Relaxed structures from a DFT study of C on O's site in a stack of orthorhombic Hf0.5Zr0.5O2 between TiN(111) electrodes with 5.6 more O per nm²

They can include metastable forms and reference structures, such as a clean host or a free molecule. Learned potentials proposed many of the starting structures, and made any amorphous part.

A periodic cell (CHf36N60O161Ti80Zr36), relaxed in HSE06:
374
Lattice="15.1531 0 0 0 10.5307 0 -0.4786 1.3889 25.1728" pbc="T T T"
Ti 0.105 0.006 -0.002
Ti 10.67 2.491 0.038
Ti 4.658 2.652 0.017
Ti 6.193 5.152 0.024
Ti 12.29 5.266 0.049
Ti 7.741 7.748 0.039
Ti 10.751 7.803 0.026
Ti 4.631 7.924 0.008
Ti 3.183 10.31 0.043
Ti 6.223 10.423 0.023
Ti 7.714 2.441 0.065
Ti 1.784 2.546 0.051
Ti 3.211 5.065 0.071
Ti 9.188 5.086 0.052
Ti 1.75 7.827 0.053
Ti 9.188 10.344 0.055
N 12.286 3.455 1.022
N 1.668 0.766 1.118
N 4.682 0.786 1.105
N 7.736 0.76 1.149
N 10.727 0.763 1.126
N 13.751 0.831 1.098
N 0.196 3.436 1.083
N 6.192 3.437 1.126
N 1.654 6.037 1.118
N 7.729 6.035 1.128
N 10.76 6.024 1.087
N 4.697 6.066 1.117
N 9.183 8.626 1.148
N 0.14 8.701 1.065
N 6.191 8.699 1.117
N 12.302 8.71 1.075
N 3.213 3.403 1.208
N 9.14 3.353 1.167
N 13.769 6.085 1.164
N 3.19 8.665 1.205
Ti 6.237 1.68 2.247
Ti 10.702 4.256 2.205
Ti 13.823 4.366 2.238
Ti 6.247 6.957 2.249
Ti 10.719 9.533 2.215
Ti 13.804 9.656 2.247
Ti 0.074 1.649 2.26
Ti 9.241 1.63 2.307
Ti 12.336 1.641 2.314
Ti 3.145 1.706 2.294
Ti 1.735 4.279 2.303
Ti 7.651 4.316 2.317
Ti 0.086 6.932 2.287
Ti 9.26 6.906 2.282
Ti 3.171 6.985 2.305
Ti 1.738 9.55 2.304
Ti 7.656 9.588 2.317
Ti 4.648 4.223 2.376
Ti 12.31 6.903 2.357
Ti 4.634 9.496 2.352
N 1.65 2.547 3.525
N 10.75 2.526 3.532
N 13.773 2.568 3.524
N 0.141 5.184 3.521
N 9.215 5.152 3.549
N 12.267 5.186 3.517
N 1.641 7.811 3.521
N 10.758 7.788 3.534
N 13.775 7.83 3.527
N 0.14 10.448 3.521
N 6.185 10.411 3.55
N 12.269 10.463 3.514
N 4.689 2.53 3.556
N 7.708 2.526 3.578
N 6.187 5.148 3.552
N 3.176 5.181 3.561
N 4.69 7.8 3.556
N 7.711 7.79 3.567
N 3.172 10.443 3.555
N 9.213 10.422 3.552
Ti 4.734 0.816 4.731
Ti 12.214 3.484 4.713
Ti 4.74 6.08 4.729
Ti 9.272 8.718 4.749
Ti 12.226 8.754 4.715
Ti 1.611 0.826 4.755
Ti 7.632 0.776 4.833
Ti 10.713 0.756 4.775
Ti 13.837 0.801 4.826
Ti 6.224 3.305 4.845
Ti 0.107 3.359 4.763
Ti 9.272 3.45 4.761
Ti 7.639 6.047 4.824
Ti 10.71 6.014 4.774
Ti 1.618 6.088 4.76
Ti 13.841 6.065 4.834
Ti 0.108 8.628 4.775
Ti 6.214 8.567 4.833
Ti 3.157 3.398 4.891
Ti 3.145 8.661 4.884
N 10.741 4.303 5.845
N 10.743 9.578 5.83
N 0.191 1.694 5.949
N 3.171 1.658 5.904
N 3.18 6.926 5.91
N 6.138 1.614 5.98
N 9.226 1.648 5.982
N 12.256 1.696 5.97
N 1.616 4.326 5.967
N 4.692 4.271 6.004
N 7.712 4.255 6.015
N 13.76 4.305 5.966
N 6.144 6.877 5.97
N 9.226 6.906 5.968
N 0.192 6.964 5.959
N 12.261 6.955 5.97
N 4.69 9.536 6.003
N 7.719 9.521 6.006
N 1.611 9.597 5.972
N 13.751 9.58 5.965
Ti 1.706 2.542 7.046
Ti 13.814 2.545 7.012
Ti 12.13 5.134 7.01
Ti 0.147 5.263 7.018
Ti 3.15 5.284 7.049
Ti 7.664 7.698 7.049
Ti 1.713 7.809 7.049
Ti 13.808 7.826 7.015
Ti 10.742 7.96 7.022
Ti 12.108 10.415 7.018
Ti 0.136 10.529 7.019
Ti 3.151 10.551 7.046
Ti 7.662 2.425 7.064
Ti 4.659 2.452 7.103
Ti 10.747 2.685 7.059
Ti 9.318 5.091 7.056
Ti 6.154 5.189 7.068
Ti 4.677 7.721 7.099
Ti 6.165 10.443 7.064
Ti 9.334 10.366 7.059
O 3.17 3.493 8.25
O 10.735 6.131 8.204
O 3.171 8.757 8.244
O 12.293 8.828 8.226
O 1.632 0.829 8.329
O 10.729 0.853 8.282
O 12.314 3.509 8.255
O 1.64 6.095 8.337
O 9.247 8.625 8.302
O 9.266 3.359 8.359
O 4.56 0.637 8.516
O 7.556 0.59 8.468
O 13.977 0.737 8.52
O 6.345 3.183 8.491
O -0.047 3.341 8.512
O 7.534 5.845 8.469
O 4.57 5.906 8.53
O 14.005 5.965 8.524
O 6.344 8.452 8.481
O -0.086 8.618 8.544
Hf 0.465 1.72 9.799
Hf 13.485 4.263 9.789
Hf 0.467 6.99 9.793
Hf 8.063 9.433 9.845
Hf 13.458 9.565 9.838
Hf 5.864 1.537 9.895
Hf 8.058 4.144 9.861
Hf 5.889 6.809 9.9
Hf 3.309 4.543 10.037
Hf 10.691 6.983 10.046
Hf 3.313 9.797 10.036
Hf 10.646 1.639 10.184
O 1.859 3.129 10.643
O 12.038 5.427 10.604
O 12.323 8.038 10.582
O 1.876 8.391 10.633
O 12.115 2.926 10.795
O 4.614 3.119 10.802
O 9.268 5.614 10.75
O 4.625 8.373 10.806
O 6.591 10.38 10.821
O 12.008 10.723 10.784
O 7.239 2.546 10.923
O 6.635 5.142 10.859
O 1.904 5.85 10.88
O 7.298 7.821 10.897
O 9.643 8.522 10.922
O 9.177 10.944 10.933
O 1.901 11.114 10.874
O 14.569 5.742 11.121
O 14.553 11.005 11.106
O 14.557 3.105 11.175
O 9.554 3.174 11.151
O 14.618 8.408 11.229
O 4.412 0.669 11.254
O 4.431 5.92 11.262
Zr 3.072 2.099 12.104
Zr 10.861 4.577 12.13
Zr 3.08 7.364 12.106
Zr 13.037 1.726 12.209
Zr 0.914 4.508 12.185
O 10.824 6.701 12.166
Zr 13.142 7.06 12.191
Zr 0.913 9.779 12.176
Zr 5.469 4.35 12.426
Zr 8.533 7.018 12.416
Zr 5.433 9.632 12.44
Zr 10.564 9.748 12.449
Zr 8.453 1.77 12.485
O 12.106 8.521 13.258
O 11.887 3.165 13.397
O 12.397 5.575 13.415
O 2.124 5.833 13.445
O 7.054 5.786 13.413
O 6.781 8.38 13.444
O 6.956 11.046 13.376
O 1.66 3.048 13.457
O 6.897 3.143 13.46
O 1.649 8.325 13.457
O 12.163 10.937 13.545
O 2.097 11.1 13.46
O 4.326 2.693 13.68
O 9.605 5.353 13.702
O 4.276 7.946 13.719
C 9.457 8.283 13.758
O 14.884 10.369 13.842
O 9.454 10.862 13.838
O 14.182 2.402 13.931
O -0.181 5.046 13.918
O 9.325 2.821 14.001
O 14.226 7.659 13.96
O 4.704 5.252 14.089
O 4.664 10.531 14.118
Hf 10.906 6.949 14.489
Hf 0.716 1.559 14.73
Hf 5.816 1.652 14.738
Hf 10.89 1.672 14.669
Hf 3.025 4.246 14.676
Hf 13.271 4.177 14.692
Hf 8.089 4.33 14.723
Hf 0.741 6.816 14.733
Hf 5.828 6.915 14.714
Hf 3.009 9.507 14.691
Hf 8.037 9.518 14.677
Hf 13.258 9.488 14.703
O 11.866 3.019 15.939
O 12.234 5.624 15.909
O 11.861 8.271 15.854
O 1.762 2.951 15.974
O 6.775 3.071 15.989
O 2.091 5.582 15.998
O 7.114 5.696 15.981
O 1.765 8.213 15.989
O 6.773 8.312 15.994
O 2.055 10.848 16.005
O 12.195 10.898 15.99
O 7.118 11 15.988
O 9.814 6.399 16.299
O 4.119 3.724 16.421
O 4.116 9.001 16.446
O -0.313 1.037 16.479
O 4.753 1.152 16.513
O 9.828 1.158 16.458
O 14.257 3.674 16.484
O 9.14 3.789 16.474
O -0.281 6.315 16.491
O 4.759 6.414 16.502
O 14.258 8.958 16.46
O 9.102 9.074 16.522
Zr 8.165 2.018 17.247
Zr 13.187 1.951 17.24
Zr 10.835 4.658 17.155
Zr 13.181 7.229 17.159
Zr 8.219 7.264 17.23
Zr 10.786 9.898 17.223
Zr 3.107 1.989 17.304
Zr 0.714 4.595 17.287
Zr 5.737 4.643 17.266
Zr 3.121 7.249 17.3
Zr 0.706 9.858 17.317
Zr 5.756 9.907 17.253
O 12.178 5.897 18.441
O 11.825 8.51 18.438
O 11.808 3.26 18.47
O 7.122 5.941 18.52
O 7.131 11.196 18.535
O 1.744 3.294 18.587
O 6.786 3.314 18.571
O 2.067 5.923 18.59
O 1.755 8.561 18.605
O 6.767 8.572 18.575
O 2.063 11.197 18.596
O 12.174 11.159 18.555
O 9.77 5.247 18.875
O 14.222 7.87 18.938
O 4.124 2.631 19.043
O 9.157 2.59 19.011
O 14.223 2.562 18.974
O -0.323 5.219 19.008
O 4.699 5.245 18.993
O 4.128 7.889 19.041
O 9.173 7.862 18.983
O -0.315 10.481 19.048
O 4.715 10.514 18.996
O 9.795 10.481 19.001
Hf 13.132 4.308 19.715
Hf 10.862 6.939 19.73
Hf 13.142 9.545 19.749
Hf 0.69 1.703 19.828
Hf 5.799 1.709 19.777
Hf 10.822 1.705 19.769
Hf 8.19 4.35 19.789
Hf 0.664 6.961 19.786
Hf 5.801 6.965 19.768
Hf 3.117 9.599 19.846
Hf 8.146 9.584 19.792
Hf 3.064 4.344 19.858
O 11.816 3.024 21.048
O 12.132 5.641 20.954
O 11.793 8.305 21.014
O 7.077 5.637 21.073
O 7.089 10.912 21.086
O 12.184 10.978 21.147
O 1.701 3.017 21.171
O 6.75 3.037 21.183
O 2.032 5.674 21.202
O 1.665 8.298 21.208
O 6.772 8.276 21.19
O 2.096 10.914 21.191
O 9.681 6.294 21.331
O 14.18 3.678 21.383
O 4.705 6.328 21.419
O -0.395 6.395 21.433
O 14.139 9.009 21.436
O 4.725 11.606 21.435
O 9.726 11.585 21.433
O 9.2 3.684 21.468
O 9.179 8.941 21.488
O -0.317 11.591 21.542
O 4.11 3.694 21.565
O 4.113 8.927 21.569
Zr 8.176 1.978 22.236
Zr 10.796 9.871 22.22
Zr 3.133 1.989 22.261
Zr 13.241 2.079 22.319
Zr 10.82 4.723 22.312
Zr 3.126 7.178 22.299
Zr 8.176 7.173 22.262
Zr 0.569 9.844 22.271
Zr 5.682 4.734 22.393
Zr 0.389 4.77 22.402
Zr 5.672 9.982 22.407
Zr 13.22 7.319 22.527
O 11.677 6.329 23.341
O 11.9 8.879 23.648
O 11.855 3.206 23.732
O 14.035 5.564 23.654
O 7.01 5.901 23.723
O -0.284 8.421 23.834
O 7.142 11.048 23.768
O -0.311 3.068 23.867
O 5.743 3.273 23.922
O 9.6 5.265 23.869
O 1.44 5.689 23.944
O 4.214 5.723 23.855
O 5.728 8.549 23.938
O 1.223 10.9 23.946
O 4.211 10.962 23.858
O 13.319 11.229 23.887
O 8.652 2.82 24.013
O 2.733 2.96 24.007
O 8.72 8.157 23.986
O 2.718 8.259 23.998
O 10.211 10.879 23.993
Ti 13.368 3.902 25.134
Ti -0.372 6.648 25.147
Ti 13.273 9.122 25.124
Ti 11.792 1.402 25.166
